Relaxed crystal structures

RbNdTa2O6 (R-3m), relaxed in r2SCAN:
{"group": "R-3m", "cell": {"a": 3.606, "c": 41.213}, "sites": [["Rb", "3a", 0, 0, 0], ["Nd", "3b", 0, 0, 0.5], ["Ta", "6c", 0, 0, 0.2446], ["O", "6c", 0, 0, 0.1933], ["O", "6c", 0, 0, 0.2878], ["O", "6c", 0, 0, 0.427]]}

RbNdTa2O6 (Pmma), relaxed in r2SCAN:
{"group": "Pmma", "cell": {"a": 5.732, "b": 7.992, "c": 5.715}, "sites": [["Rb", "2e", 0.25, 0, 0.2487], ["Nd", "2f", 0.25, 0.5, 0.2496], ["Ta", "4k", 0.25, 0.2501, 0.7548], ["O", "2e", 0.25, 0, 0.732], ["O", "2f", 0.25, 0.5, 0.7926], ["O", "4g", 0, 0.2568, 0], ["O", "4h", 0, 0.2933, 0.5]]}

RbNdTa2O6 (P4/mmm), relaxed in r2SCAN:
{"group": "P4/mmm", "cell": {"a": 3.874, "c": 11.029}, "sites": [["Nd", "1a", 0, 0, 0], ["Rb", "1b", 0, 0, 0.5], ["Ta", "2h", 0.5, 0.5, 0.1985], ["O", "2h", 0.5, 0.5, 0.3603], ["O", "4i", 0, 0.5, 0.156]]}

RbNdTa2O6 (P21/c), relaxed in r2SCAN:
{"group": "P2_1/c", "cell": {"a": 32.098, "b": 5.683, "c": 5.747, "beta": 90.36}, "sites": [["Ta", "2a", 0, 0, 0], ["Ta", "4e", 0.12, 0.0034, 0.0091], ["Ta", "4e", 0.2477, -0.0052, -0.0151], ["Ta", "4e", 0.376, 0.0009, -0.0041], ["Ta", "2b", 0.5, 0, 0], ["Nd", "4e", 0.0619, 0.5366, 0.0952], ["Nd", "4e", 0.1858, 0.5046, 0.955], ["Rb", "4e", 0.3116, 0.502, -0.0077], ["Rb", "4e", 0.4374, 0.5004, -0.0022], ["O", "4e", 0.0606, 0.1452, 0.9773], ["O", "4e", 0.1833, 0.9331, 0.012], ["O", "4e", 0.3059, 0.0122, -0.0068], ["O", "4e", 0.4358, 0.9993, -0.0023], ["O", "4e", 0.9883, 0.3097, 0.2031], ["O", "4e", 0.1341, 0.312, 0.2013], ["O", "4e", 0.1163, 0.6927, 0.8025], ["O", "4e", 0.2337, 0.2581, 0.2323], ["O", "4e", 0.244, 0.7488, 0.7407], ["O", "4e", 0.3727, 0.25, 0.2455], ["O", "4e", 0.372, 0.7501, 0.7453], ["O", "4e", 0.4999, 0.25, 0.25]]}

RbNdTa2O6 (P4/mmm), no spin, relaxed in r2SCAN:
{"group": "P4/mmm", "cell": {"a": 4.034, "c": 32.335}, "sites": [["Ta", "1a", 0, 0, 0], ["Ta", "2g", 0, 0, 0.1243], ["Ta", "2g", 0, 0, 0.2495], ["Ta", "2g", 0, 0, 0.3768], ["Ta", "1b", 0, 0, 0.5], ["Nd", "2h", 0.5, 0.5, 0.0548], ["Nd", "2h", 0.5, 0.5, 0.188], ["Rb", "2h", 0.5, 0.5, 0.3127], ["Rb", "2h", 0.5, 0.5, 0.4377], ["O", "2g", 0, 0, 0.0631], ["O", "2g", 0, 0, 0.1858], ["O", "2g", 0, 0, 0.3075], ["O", "2g", 0, 0, 0.4362], ["O", "2f", 0, 0.5, 0], ["O", "4i", 0, 0.5, 0.1274], ["O", "4i", 0, 0.5, 0.2395], ["O", "4i", 0, 0.5, 0.3731], ["O", "2e", 0, 0.5, 0.5]]}

RbNdTa2O6 (Cm), relaxed in r2SCAN:
{"group": "Cm", "cell": {"a": 5.669, "b": 5.62, "c": 65.125, "beta": 90.6}, "sites": [["Ta", "4b", 0.01, 0.2484, 0], ["Ta", "2a", 0.2654, 0, 0.0348], ["Ta", "2a", 0.7627, 0, 0.0348], ["O", "4b", 0.2667, 0.25, 0.0577], ["Nd", "2a", 0.021, 0, 0.0835], ["O", "4b", 0.2729, 0.2485, 0.1034], ["Nd", "2a", 0.537, 0, 0.1209], ["O", "2a", 0.8912, 0, 0.144], ["Ta", "2a", -0.0832, 0, 0.1723], ["O", "4b", 0.1607, 0.2487, 0.1771], ["Nd", "2a", 0.4426, 0, 0.2049], ["O", "2a", 0.8948, 0, 0.204], ["O", "4b", 0.169, 0.2485, 0.231], ["Ta", "2a", -0.0766, 0, 0.2375], ["O", "2a", -0.0839, 0, 0.2647], ["Rb", "2a", 0.4929, 0, 0.2903], ["O", "2a", 0.0171, 0, 0.3118], ["Ta", "2a", 0.0271, 0, 0.3393], ["O", "4b", 0.2713, 0.2497, 0.3451], ["Nd", "2a", 0.5591, 0, 0.3723], ["O", "2a", 1.0051, 0, 0.3723], ["O", "4b", 0.278, 0.2497, 0.3994], ["Ta", "2a", 0.035, 0, 0.4053], ["O", "2a", 0.0318, 0, 0.4327], ["Rb", "2a", 0.5089, 0, 0.4548], ["O", "2a", -0.0555, 0, 0.4798], ["Ta", "2a", -0.0407, 0, 0.5071], ["O", "4b", 0.2051, 0.2489, 0.5133], ["Nd", "2a", 0.4874, 0, 0.5398], ["O", "2a", 0.9375, 0, 0.5404], ["O", "4b", 0.2081, 0.2497, 0.5676], ["Ta", "2a", -0.0361, 0, 0.5727], ["O", "2a", -0.0399, 0, 0.6006], ["Rb", "2a", 0.4642, 0, 0.6137], ["Rb", "2a", -0.0315, 0, 0.6526], ["O", "2a", 0.4688, 0, 0.6547], ["Ta", "2a", 0.4719, 0, 0.6838], ["O", "4b", 0.2225, 0.25, 0.6848], ["Rb", "2a", -0.024, 0, 0.7161], ["O", "2a", 0.4763, 0, 0.7171], ["Ta", "2a", 0.4793, 0, 0.7468], ["O", "4b", 0.2302, 0.25, 0.748], ["Rb", "2a", -0.0166, 0, 0.7788], ["O", "2a", 0.4839, 0, 0.7795], ["Ta", "2a", 0.4862, 0, 0.8097], ["O", "4b", 0.2378, 0.2499, 0.8104], ["Rb", "2a", -0.0102, 0, 0.8415], ["O", "2a", 0.4917, 0, 0.8414], ["O", "4b", 0.2496, 0.2534, 0.8739], ["Ta", "2a", 0.4855, 0, 0.8729], ["O", "2a", 0.5044, 0, 0.9019], ["Nd", "2a", -0.038, 0, 0.9101], ["O", "4b", 0.2283, 0.247, 0.931], ["Nd", "2a", 0.4813, 0, 0.9466], ["O", "4b", 0.2573, 0.2494, 0.9792]]}

RbNdTa2O6 (P1), relaxed in r2SCAN:
{"group": "P1", "cell": {"a": 3.964, "b": 3.951, "c": 79.808, "alpha": 90.04, "beta": 92.86, "gamma": 89.46}, "sites": [["Ta", "1a", 0.27, 0.75, 0], ["Ta", "1a", 0.7727, 0.2471, 0], ["Ta", "1a", 0.2981, 0.2506, 0.0283], ["Ta", "1a", 0.8017, 0.7468, 0.0283], ["O", "1a", 0.0684, -0.0012, 0.0467], ["O", "1a", 0.5687, 0.4988, 0.0471], ["Nd", "1a", 0.5899, -0.0011, 0.0681], ["O", "1a", 0.1054, -0.001, 0.0835], ["O", "1a", 0.6075, 0.499, 0.0856], ["Nd", "1a", 0.121, 0.4988, 0.0991], ["O", "1a", 0.1391, -0.0002, 0.12], ["Ta", "1a", 0.1596, -0.0081, 0.1432], ["O", "1a", 0.6655, -0.0054, 0.1475], ["O", "1a", 0.1649, 0.4965, 0.147], ["Nd", "1a", 0.6782, 0.469, 0.17], ["O", "1a", 1.1919, 1.0125, 0.1693], ["O", "1a", 0.7087, -0.0076, 0.1914], ["O", "1a", 0.2082, 0.4948, 0.1915], ["Ta", "1a", 0.2131, -0.0088, 0.197], ["O", "1a", 0.2368, -0.0039, 0.2192], ["Rb", "1a", 0.2601, 0.4961, 0.2446], ["O", "1a", -0.2229, -0.0032, 0.2594], ["Ta", "1a", -0.2076, -0.0044, 0.2819], ["O", "1a", 0.3025, -0.0033, 0.2867], ["O", "1a", -0.1991, 0.4966, 0.2868], ["Nd", "1a", 0.2894, 0.4881, 0.309], ["O", "1a", 0.8467, 1.0009, 0.309], ["O", "1a", 0.3474, -0.0031, 0.3314], ["O", "1a", -0.1543, 0.4968, 0.3313], ["Ta", "1a", -0.1532, -0.0041, 0.3361], ["O", "1a", -0.1231, -0.0028, 0.3586], ["Rb", "1a", 0.3884, 0.4967, 0.3731], ["O", "1a", -0.0857, 0.4951, 0.3988], ["Ta", "1a", -0.0686, 0.4939, 0.4209], ["O", "1a", 0.9361, -0.0053, 0.4268], ["O", "1a", 0.4404, 0.4937, 0.4267], ["Nd", "1a", 0.4374, 0.9882, 0.4473], ["O", "1a", 0.992, 0.9966, 0.4714], ["O", "1a", 0.4918, 0.4969, 0.4714], ["O", "1a", -0.0177, 0.4994, 0.4489], ["Ta", "1a", -0.0083, 0.4958, 0.4748], ["O", "1a", 0.0196, 0.4969, 0.4982], ["Rb", "1a", 0.5234, 0.9965, 0.5037], ["Rb", "1a", 0.0556, 0.4966, 0.5357], ["O", "1a", 0.5627, 0.9973, 0.5413], ["Ta", "1a", 0.5824, 0.9959, 0.5647], ["O", "1a", 0.0887, -0.0026, 0.568], ["O", "1a", -0.4109, 0.4971, 0.568], ["Nd", "1a", 0.0869, 0.4851, 0.592], ["O", "1a", 0.6226, 0.0018, 0.5905], ["O", "1a", 0.1284, -0.0068, 0.6126], ["O", "1a", -0.3753, 0.4948, 0.6127], ["Ta", "1a", 0.6314, 0.9937, 0.6185], ["O", "1a", 0.6586, 0.9956, 0.6406], ["Rb", "1a", -0.3114, 0.4956, 0.6664], ["O", "1a", 0.2053, 0.9964, 0.6808], ["Ta", "1a", 0.2212, 0.9951, 0.7034], ["O", "1a", 0.7309, -0.0038, 0.7081], ["O", "1a", 0.2294, 0.4962, 0.7082], ["Nd", "1a", -0.2809, 0.4872, 0.7304], ["O", "1a", 0.2744, 0.0008, 0.7304], ["O", "1a", 0.7758, -0.0036, 0.7527], ["O", "1a", 0.2741, 0.4964, 0.7526], ["Ta", "1a", 0.2755, 0.9954, 0.7575], ["O", "1a", 0.3053, 0.9968, 0.78], ["Rb", "1a", -0.183, 0.4963, 0.7944], ["O", "1a", 0.343, 0.4987, 0.8201], ["Ta", "1a", 0.3689, 0.5, 0.8423], ["O", "1a", 0.3758, -0.0006, 0.8482], ["O", "1a", -0.1275, 0.5003, 0.8481], ["Nd", "1a", -0.09, 0.0054, 0.8687], ["O", "1a", 0.381, 0.4951, 0.8703], ["O", "1a", 0.4125, -0.002, 0.8928], ["O", "1a", -0.0871, 0.4978, 0.8928], ["Ta", "1a", 0.4182, 0.4986, 0.896], ["O", "1a", 0.4391, 0.498, 0.9196], ["Rb", "1a", -0.0555, -0.0016, 0.9237], ["Rb", "1a", 0.4805, 0.4984, 0.9595], ["O", "1a", 0.5035, -0.0015, 0.9822], ["O", "1a", 0.0034, 0.4985, 0.9822]]}

RbNdTa2O6 (P-62c), relaxed in r2SCAN:
{"group": "P-62c", "cell": {"a": 5.848, "c": 9.15}, "sites": [["Nd", "2a", 0, 0, 0], ["Rb", "2c", "1/3", "2/3", 0.25], ["Ta", "4f", "1/3", "2/3", 0.6169], ["O", "6g", 0.4088, 0, 0], ["O", "6h", 0.866, 0.6592, 0.25]]}

RbNdTa2O6 (P4mm), relaxed in r2SCAN:
{"group": "P4mm", "cell": {"a": 3.979, "c": 74.026}, "sites": [["Ta", "2c", 0.5, 0, 0], ["O", "1b", 0.5, 0.5, 0.0021], ["Ta", "1a", 0, 0, 0.0277], ["O", "2c", 0.5, 0, 0.0302], ["Nd", "1b", 0.5, 0.5, 0.0574], ["O", "1a", 0, 0, 0.0556], ["O", "2c", 0.5, 0, 0.0794], ["Ta", "1a", 0, 0, 0.0853], ["O", "1a", 0, 0, 0.1093], ["Rb", "1b", 0.5, 0.5, 0.131], ["O", "1a", 0, 0, 0.1508], ["Ta", "1a", 0, 0, 0.1749], ["O", "2c", 0.5, 0, 0.1804], ["Nd", "1b", 0.5, 0.5, 0.2035], ["O", "1a", 0, 0, 0.2041], ["O", "2c", 0.5, 0, 0.228], ["Ta", "1a", 0, 0, 0.2323], ["O", "1a", 0, 0, 0.2571], ["Rb", "1b", 0.5, 0.5, 0.267], ["Rb", "1a", 0, 0, 0.3457], ["O", "1b", 0.5, 0.5, 0.3559], ["Ta", "1b", 0.5, 0.5, 0.3806], ["O", "2c", 0.5, 0, 0.385], ["Nd", "1a", 0, 0, 0.4094], ["O", "1b", 0.5, 0.5, 0.4089], ["O", "2c", 0.5, 0, 0.4326], ["Ta", "1b", 0.5, 0.5, 0.4379], ["O", "1b", 0.5, 0.5, 0.4622], ["Rb", "1a", 0, 0, 0.4794], ["O", "1b", 0.5, 0.5, 0.5033], ["Ta", "1b", 0.5, 0.5, 0.5269], ["O", "2c", 0.5, 0, 0.5341], ["Nd", "1a", 0, 0, 0.5578], ["O", "2c", 0.5, 0, 0.5745], ["Nd", "1b", 0.5, 0.5, 0.5912], ["O", "2c", 0.5, 0, 0.6149], ["Ta", "1a", 0, 0, 0.6221], ["O", "1a", 0, 0, 0.6457], ["Rb", "1b", 0.5, 0.5, 0.6697], ["O", "1a", 0, 0, 0.6868], ["Ta", "1a", 0, 0, 0.7112], ["O", "2c", 0.5, 0, 0.7164], ["Nd", "1b", 0.5, 0.5, 0.7397], ["O", "1a", 0, 0, 0.7401], ["O", "2c", 0.5, 0, 0.764], ["Ta", "1a", 0, 0, 0.7684], ["O", "1a", 0, 0, 0.7931], ["Rb", "1b", 0.5, 0.5, 0.8037], ["Rb", "1b", 0.5, 0.5, 0.8803], ["O", "1a", 0, 0, 0.8919], ["Ta", "1a", 0, 0, 0.9165], ["O", "2c", 0.5, 0, 0.9213], ["O", "1a", 0, 0, 0.9451], ["Nd", "1b", 0.5, 0.5, 0.9446], ["O", "2c", 0.5, 0, 0.9696], ["Ta", "1a", 0, 0, 0.9733]]}

RbNdTa2O6 (P1), relaxed in r2SCAN:
{"group": "P1", "cell": {"a": 3.952, "b": 3.933, "c": 87.093, "alpha": 90.04, "beta": 89.98, "gamma": 89.4}, "sites": [["Ta", "1a", 0.25, 0.75, 0], ["Ta", "1a", 0.7523, 0.2476, 0], ["Ta", "1a", 0.2492, 0.2509, 0.026], ["Ta", "1a", 0.7527, 0.7474, 0.026], ["O", "1a", 0.0008, -0.0006, 0.0429], ["O", "1a", 0.5008, 0.4994, 0.0433], ["Nd", "1a", 0.5007, -0.0003, 0.0625], ["O", "1a", 0.0006, -0.0001, 0.0767], ["O", "1a", 0.5005, 0.4999, 0.0786], ["Nd", "1a", 0.0002, 0.5, 0.091], ["O", "1a", -0.0047, 0.0007, 0.1102], ["Ta", "1a", -0.0112, -0.0036, 0.1314], ["O", "1a", 0.4922, -0.0015, 0.1353], ["O", "1a", -0.0083, 0.4992, 0.135], ["Nd", "1a", 0.4721, 0.481, 0.1562], ["O", "1a", 1.0017, 1.0092, 0.1554], ["O", "1a", 0.4895, -0.0036, 0.1758], ["O", "1a", -0.0123, 0.4981, 0.1757], ["Ta", "1a", -0.0129, -0.0039, 0.1809], ["O", "1a", -0.0094, -0.0008, 0.2013], ["Rb", "1a", 0.0069, 0.4993, 0.2245], ["O", "1a", 0.504, -0.0013, 0.2383], ["Ta", "1a", 0.5115, 0.0003, 0.2589], ["O", "1a", 0.0061, -0.0008, 0.2633], ["O", "1a", 0.5083, 0.4993, 0.2634], ["Nd", "1a", 0.0442, 0.5094, 0.2838], ["O", "1a", 0.4826, 0.9951, 0.2838], ["O", "1a", 0.0057, -0.0002, 0.3044], ["O", "1a", 0.5078, 0.4999, 0.3042], ["Ta", "1a", 0.5111, 0.001, 0.3088], ["O", "1a", 0.5034, 0, 0.3294], ["Rb", "1a", 0.0052, 0.5008, 0.3431], ["O", "1a", 0.012, 0.001, 0.3664], ["Ta", "1a", 0.0177, 0.0027, 0.3867], ["O", "1a", 0.5139, 0.0026, 0.3919], ["O", "1a", 0.0173, 0.5018, 0.3919], ["Nd", "1a", 0.5417, 0.5114, 0.4114], ["O", "1a", 0.9934, 0.9961, 0.4123], ["O", "1a", 0.5091, 0.0003, 0.4329], ["O", "1a", 0.0091, 0.5007, 0.4328], ["Ta", "1a", 0.0132, 0.0019, 0.4364], ["O", "1a", 0.0076, 0.0008, 0.4575], ["Rb", "1a", 0.5097, 0.5016, 0.4663], ["Rb", "1a", -0.0041, -0.0075, 0.5336], ["O", "1a", 0.4936, 0.492, 0.5424], ["Ta", "1a", 0.4989, 0.4936, 0.5635], ["O", "1a", 0.4948, -0.0074, 0.5672], ["O", "1a", -0.0052, 0.4922, 0.5671], ["Nd", "1a", 0.027, 0.0038, 0.5886], ["O", "1a", 0.4787, 0.4885, 0.5876], ["O", "1a", 0.5023, -0.0053, 0.608], ["O", "1a", -0.0011, 0.4955, 0.608], ["Ta", "1a", 0.5027, 0.4958, 0.6132], ["O", "1a", 0.4966, 0.4947, 0.6335], ["Rb", "1a", 0.4884, -0.0049, 0.6568], ["O", "1a", -0.0136, 0.4946, 0.6705], ["Ta", "1a", -0.0063, 0.4961, 0.6911], ["O", "1a", -0.0096, -0.0048, 0.6957], ["O", "1a", 0.4883, 0.4951, 0.6956], ["Nd", "1a", 0.5264, 0.0052, 0.7161], ["O", "1a", 0.9649, 0.4909, 0.7161], ["O", "1a", -0.0098, -0.0043, 0.7365], ["O", "1a", 0.488, 0.4957, 0.7366], ["Ta", "1a", -0.0066, 0.4968, 0.741], ["O", "1a", -0.0143, 0.4959, 0.7617], ["Rb", "1a", 0.4875, -0.0033, 0.7754], ["O", "1a", 0.4981, 0.4968, 0.7987], ["Ta", "1a", 0.5043, 0.4984, 0.819], ["O", "1a", 0.5038, -0.0025, 0.8242], ["O", "1a", 0.0002, 0.4983, 0.8241], ["Nd", "1a", 0.0295, 0.0071, 0.8436], ["O", "1a", 0.4786, 0.492, 0.8446], ["O", "1a", 0.4953, -0.0035, 0.865], ["O", "1a", -0.0047, 0.4961, 0.8651], ["Ta", "1a", 0.4997, 0.4977, 0.8687], ["O", "1a", 0.4936, 0.4966, 0.8898], ["Rb", "1a", -0.0041, -0.0025, 0.8989], ["Rb", "1a", 0.5014, 0.4983, 0.9619], ["O", "1a", 0.5013, -0.0014, 0.984], ["O", "1a", 0.0013, 0.4986, 0.9839]]}

RbNdTa2O6 (Pm), relaxed in r2SCAN:
{"group": "Pm", "cell": {"a": 4.016, "b": 4.007, "c": 65.776, "beta": 91.75}, "sites": [["Rb", "1a", 0, 0, 0], ["Rb", "1a", 0.075, 0, 0.1434], ["Rb", "1a", 0.2573, 0, 0.4934], ["Rb", "1a", 0.6574, 0, 0.2989], ["Rb", "1b", 0.1769, 0.5, 0.338], ["Rb", "1b", 0.4046, 0.5, 0.8185], ["Rb", "1b", 0.4791, 0.5, 0.9608], ["Nd", "1a", 0.0772, 0, 0.0667], ["Nd", "1a", 0.3415, 0, 0.5697], ["Nd", "1a", 0.3428, 0, 0.6907], ["Nd", "1a", 0.6642, 0, 0.232], ["Nd", "1b", 0.2525, 0.5, 0.4049], ["Nd", "1b", 0.4044, 0.5, 0.8941], ["Nd", "1b", 0.8637, 0.5, 0.7325], ["Ta", "1a", 0.3779, 0, 0.7608], ["Ta", "1a", 0.6988, 0, 0.3723], ["Ta", "1a", 0.7391, 0, 0.4365], ["Ta", "1a", 0.8145, 0, 0.633], ["Ta", "1a", 0.9189, 0, 0.8627], ["Ta", "1a", 0.9569, 0, 0.9265], ["Ta", "1b", 0.1205, 0.5, 0.2004], ["Ta", "1b", 0.1449, 0.5, 0.2645], ["Ta", "1b", 0.3143, 0.5, 0.633], ["Ta", "1b", 0.5224, 0.5, 0.0342], ["Ta", "1b", 0.5616, 0.5, 0.0981], ["Ta", "1b", 0.7879, 0.5, 0.5387], ["Ta", "1b", 0.7999, 0.5, 0.6031], ["Ta", "1b", 0.8297, 0.5, 0.6641], ["O", "1a", 0.1236, 0, 0.207], ["O", "1a", 0.1379, 0, 0.2605], ["O", "1a", 0.1944, 0, 0.3763], ["O", "1a", 0.2288, 0, 0.43], ["O", "1a", 0.3162, 0, 0.6361], ["O", "1a", 0.3599, 0, 0.7246], ["O", "1a", 0.3913, 0, 0.7875], ["O", "1a", 0.4284, 0, 0.8687], ["O", "1a", 0.461, 0, 0.9224], ["O", "1a", 0.5201, 0, 0.0384], ["O", "1a", 0.5599, 0, 0.0918], ["O", "1a", 0.6762, 0, 0.344], ["O", "1a", 0.6863, 0, 0.4034], ["O", "1a", 0.7419, 0, 0.4634], ["O", "1a", 0.7907, 0, 0.5994], ["O", "1a", 0.7926, 0, 0.5449], ["O", "1a", 0.8313, 0, 0.6673], ["O", "1a", 0.8745, 0, 0.754], ["O", "1a", 0.9162, 0, 0.8354], ["O", "1a", 0.9692, 0, 0.8953], ["O", "1a", 0.9796, 0, 0.9547], ["O", "1b", 0.0179, 0.5, 0.0382], ["O", "1b", 0.0517, 0.5, 0.092], ["O", "1b", 0.0962, 0.5, 0.1735], ["O", "1b", 0.1029, 0.5, 0.2335], ["O", "1b", 0.1509, 0.5, 0.2928], ["O", "1b", 0.2827, 0.5, 0.5445], ["O", "1b", 0.297, 0.5, 0.5995], ["O", "1b", 0.3313, 0.5, 0.6673], ["O", "1b", 0.3745, 0.5, 0.754], ["O", "1b", 0.4992, 0.5, 0.0059], ["O", "1b", 0.5091, 0.5, 0.0653], ["O", "1b", 0.5636, 0.5, 0.1253], ["O", "1b", 0.617, 0.5, 0.207], ["O", "1b", 0.6369, 0.5, 0.2606], ["O", "1b", 0.6956, 0.5, 0.3764], ["O", "1b", 0.7357, 0.5, 0.4297], ["O", "1b", 0.7587, 0.5, 0.5715], ["O", "1b", 0.7611, 0.5, 0.5115], ["O", "1b", 0.8464, 0.5, 0.6975], ["O", "1b", 0.9208, 0.5, 0.8688], ["O", "1b", 0.9585, 0.5, 0.9222]]}

RbNdTa2O6 (P-1), relaxed in r2SCAN:
{"group": "P-1", "cell": {"a": 3.943, "b": 3.938, "c": 84.656, "alpha": 90, "beta": 91.3, "gamma": 88.92}, "sites": [["Ta", "2i", 0.2575, -0.0009, 0.0138], ["Ta", "2i", 0.756, 0.5006, 0.0138], ["O", "2i", 0.5145, 0.2497, 0.0299], ["O", "2i", 0.0145, 0.7497, 0.0298], ["Rb", "2i", 0.0265, 0.2495, 0.0545], ["O", "2i", 0.5349, 0.7493, 0.0718], ["Ta", "2i", 0.545, 0.7491, 0.0927], ["O", "2i", 0.0478, 0.749, 0.0983], ["O", "2i", 0.5478, 0.249, 0.0983], ["Nd", "2i", 0.0564, 0.2489, 0.116], ["O", "2i", 0.5591, 0.7488, 0.1215], ["O", "2i", 0.0694, 0.2486, 0.1428], ["Nd", "2i", 0.5722, 0.7486, 0.1485], ["O", "2i", 0.0808, 0.7485, 0.1662], ["O", "2i", 0.5807, 0.2485, 0.1661], ["Ta", "2i", 0.0836, 0.2484, 0.172], ["O", "2i", 0.0936, 0.2482, 0.1927], ["Rb", "2i", 0.103, 0.7481, 0.2176], ["O", "2i", 0.6109, 0.2496, 0.2306], ["Ta", "2i", 0.6166, 0.2456, 0.2519], ["O", "2i", 0.1221, 0.2478, 0.2564], ["O", "2i", 0.6212, 0.7484, 0.2564], ["Nd", "2i", 0.1044, 0.7244, 0.2776], ["O", "2i", 0.6476, 0.2606, 0.2775], ["O", "2i", 0.142, 0.2466, 0.2985], ["O", "2i", 0.6407, 0.7475, 0.2985], ["Ta", "2i", 0.641, 0.2448, 0.3032], ["O", "2i", 0.6558, 0.2484, 0.3244], ["Rb", "2i", 0.1616, 0.7467, 0.3387], ["O", "2i", 0.1626, 0.2469, 0.3625], ["Ta", "2i", 0.1687, 0.2432, 0.3834], ["O", "2i", 0.6738, 0.2434, 0.3888], ["O", "2i", 0.1717, 0.7456, 0.3887], ["Nd", "2i", 0.6626, 0.7243, 0.4088], ["O", "2i", 1.1981, 0.2598, 0.4098], ["O", "2i", 0.6975, 0.2491, 0.4309], ["O", "2i", 0.1978, 0.7487, 0.4309], ["Ta", "2i", 0.1966, 0.246, 0.4346], ["O", "2i", 0.2107, 0.2493, 0.4563], ["Rb", "2i", 0.7136, 0.7477, 0.4655]]}

RbNdNb2O6 (Pmma), no spin, relaxed in r2SCAN:
{"group": "Pmma", "cell": {"a": 5.73, "b": 8.014, "c": 5.73}, "sites": [["Rb", "2e", 0.25, 0, 0.2496], ["Nd", "2f", 0.25, 0.5, 0.2564], ["Nb", "4k", 0.25, 0.2494, 0.7586], ["O", "2e", 0.25, 0, 0.7263], ["O", "2f", 0.25, 0.5, 0.8103], ["O", "4g", 0, 0.2497, 0], ["O", "4h", 0, 0.3033, 0.5]]}

RbNdNb2O6 (P1), no spin, relaxed in r2SCAN:
{"group": "P1", "cell": {"a": 3.981, "b": 3.959, "c": 79.37, "alpha": 90.07, "beta": 92.94, "gamma": 89.35}, "sites": [["Nb", "1a", 0.27, 0.75, 0], ["Nb", "1a", 0.7744, 0.246, 0], ["Nb", "1a", 0.2991, 0.2512, 0.029], ["Nb", "1a", 0.8047, 0.7455, 0.029], ["O", "1a", 0.0707, -0.0014, 0.0474], ["O", "1a", 0.5711, 0.4986, 0.0478], ["Nd", "1a", 0.5928, -0.0011, 0.069], ["O", "1a", 0.1084, -0.0007, 0.0843], ["O", "1a", 0.6107, 0.4992, 0.0866], ["Nd", "1a", 0.1244, 0.4987, 0.1001], ["O", "1a", 0.1422, 0.0015, 0.1207], ["Nb", "1a", 0.1623, -0.0226, 0.144], ["O", "1a", 0.669, -0.0147, 0.1483], ["O", "1a", 0.1688, 0.4913, 0.1476], ["Nd", "1a", 0.6829, 0.4416, 0.171], ["O", "1a", 1.1942, 1.0219, 0.17], ["O", "1a", 0.713, -0.0188, 0.1924], ["O", "1a", 0.213, 0.4881, 0.1926], ["Nb", "1a", 0.2178, -0.0202, 0.1982], ["O", "1a", 0.2411, -0.0082, 0.2203], ["Rb", "1a", 0.2515, 0.492, 0.2459], ["O", "1a", -0.2284, -0.0069, 0.26], ["Nb", "1a", -0.2231, -0.0075, 0.2825], ["O", "1a", 0.294, -0.0058, 0.2872], ["O", "1a", -0.2112, 0.4935, 0.2875], ["Nd", "1a", 0.2608, 0.4857, 0.3098], ["O", "1a", 0.8527, 0.9963, 0.3098], ["O", "1a", 0.3403, -0.0052, 0.3324], ["O", "1a", -0.1653, 0.4941, 0.3321], ["Nb", "1a", -0.1675, -0.0068, 0.337], ["O", "1a", -0.1263, -0.0058, 0.3596], ["Rb", "1a", 0.3809, 0.4936, 0.3734], ["O", "1a", -0.0922, 0.4891, 0.3992], ["Nb", "1a", -0.0811, 0.4882, 0.4213], ["O", "1a", 0.9249, -0.0109, 0.4273], ["O", "1a", 0.4325, 0.4886, 0.427], ["Nd", "1a", 0.4121, 0.9822, 0.4481], ["O", "1a", 0.9872, 0.9912, 0.472], ["O", "1a", 0.4885, 0.4919, 0.4722], ["O", "1a", -0.0103, 0.4931, 0.4495], ["Nb", "1a", -0.0162, 0.4904, 0.4755], ["O", "1a", 0.0186, 0.4916, 0.4989], ["Rb", "1a", 0.5195, 0.9911, 0.504], ["Rb", "1a", 0.0531, 0.4914, 0.5368], ["O", "1a", 0.5625, 0.9922, 0.5419], ["Nb", "1a", 0.576, 0.9913, 0.5653], ["O", "1a", 0.0871, -0.007, 0.5686], ["O", "1a", -0.4136, 0.4923, 0.5688], ["Nd", "1a", 0.062, 0.483, 0.5927], ["O", "1a", 0.6338, -0.0048, 0.5913], ["O", "1a", 0.1243, -0.0096, 0.6137], ["O", "1a", -0.3834, 0.491, 0.6136], ["Nb", "1a", 0.6226, 0.9902, 0.6195], ["O", "1a", 0.6573, 0.9916, 0.6416], ["Rb", "1a", -0.3106, 0.4918, 0.6674], ["O", "1a", 0.2083, 0.9928, 0.6813], ["Nb", "1a", 0.2141, 0.9922, 0.7039], ["O", "1a", 0.7308, -0.0062, 0.7085], ["O", "1a", 0.2256, 0.4931, 0.7088], ["Nd", "1a", -0.3019, 0.4854, 0.7311], ["O", "1a", 0.2892, -0.004, 0.7311], ["O", "1a", 0.777, -0.0056, 0.7537], ["O", "1a", 0.2711, 0.4937, 0.7534], ["Nb", "1a", 0.2696, 0.9928, 0.7583], ["O", "1a", 0.3104, 0.994, 0.7809], ["Rb", "1a", -0.1822, 0.4932, 0.7946], ["O", "1a", 0.344, 0.4958, 0.8205], ["Nb", "1a", 0.3767, 0.4973, 0.8426], ["O", "1a", 0.3855, -0.0035, 0.8488], ["O", "1a", -0.1236, 0.4974, 0.8485], ["Nd", "1a", -0.0653, 0.0038, 0.869], ["O", "1a", 0.3666, 0.4925, 0.871], ["O", "1a", 0.41, -0.0051, 0.8937], ["O", "1a", -0.0896, 0.4941, 0.8938], ["Nb", "1a", 0.4201, 0.4957, 0.8967], ["O", "1a", 0.4356, 0.4951, 0.9204], ["Rb", "1a", -0.0572, -0.0042, 0.9236], ["Rb", "1a", 0.4805, 0.4974, 0.9593], ["O", "1a", 0.5041, -0.0022, 0.9823], ["O", "1a", 0.004, 0.4978, 0.9822]]}

RbNdTa2O6 (Pmma), relaxed in r2SCAN+rVV10:
{"group": "Pmma", "cell": {"a": 5.714, "b": 7.974, "c": 5.699}, "sites": [["Rb", "2e", 0.25, 0, 0.2482], ["Nd", "2f", 0.25, 0.5, 0.2482], ["Ta", "4k", 0.25, 0.2499, 0.7543], ["O", "2e", 0.25, 0, 0.7312], ["O", "2f", 0.25, 0.5, 0.7931], ["O", "4g", 0, 0.2566, 0], ["O", "4h", 0, 0.2932, 0.5]]}
